Relaxed surfaces of Ru3Ge (P4/mmm)

Miller indices refer to the conventional cell with roughly a = 2.8 Å, c = 6.8 Å. A slab's termination, or an adsorbate's site, needn't be the most stable one. Unless it was free, the lattice is the bulk crystal's, which may come from another functional.

A (001) slab (4 Ge and 12 Ru atoms), relaxed in r2SCAN:
16
Lattice="4.0246 0 0 0 4.0246 0 0 0 27.8236" pbc="T T F"
Ge 0 0 7.431
Ru 2.012 0 8.853
Ru 0 2.012 8.853
Ru 2.012 2.012 10.492
Ru 0 0 10.576
Ru 2.012 0 12.382
Ru 0 2.012 12.382
Ge 0 0 13.93
Ge 2.012 2.012 13.893
Ru 2.012 0 15.442
Ru 0 2.012 15.442
Ru 2.012 2.012 17.248
Ru 0 0 17.332
Ru 2.012 0 18.971
Ru 0 2.012 18.971
Ge 2.012 2.012 20.393

A (001) slab (2 Ge and 6 Ru atoms), relaxed in r2SCAN with the first 4 atoms held:
8
Lattice="2.8458 0 0 0 2.8458 0 0 0 26.2829" pbc="T T F"
Ru 0 0 10.561
Ru 1.423 1.423 12.371
Ge 0 0 13.912
Ru 1.423 1.423 15.452
Ge 0 0 7.042
Ru 1.423 1.423 8.86
Ru 0 0 17.327
Ru 1.423 1.423 18.938

A (102) slab (7 Ge and 21 Ru atoms), relaxed in r2SCAN with the first 12 atoms held:
28
Lattice="2.8458 0 0 0 8.7926 0 0 0 27.6093" pbc="T T F"
Ru 1.423 7.915 11.548
Ru 0 1.424 11.636
Ge 0 5.82 11.636
Ru 1.423 3.725 11.723
Ru 1.423 6.073 13.717
Ge 0 3.978 13.805
Ru 0 8.374 13.805
Ru 1.423 1.883 13.892
Ru 1.423 4.231 15.887
Ge 0 2.136 15.974
Ru 0 6.532 15.974
Ru 1.423 0.04 16.061
Ge 0 0.759 6.984
Ru 1.423 2.861 7.339
Ru 1.423 7.392 7.432
Ru 0 5.09 7.517
Ru 1.423 1.021 9.359
Ge 0 7.733 9.405
Ru 0 3.221 9.457
Ru 1.423 5.625 9.58
Ru 1.423 2.331 18.029
Ge 0 0.223 18.204
Ru 0 4.735 18.152
Ru 1.423 6.934 18.25
Ru 0 2.866 20.093
Ru 1.423 0.563 20.177
Ru 1.423 5.095 20.27
Ge 0 7.197 20.625
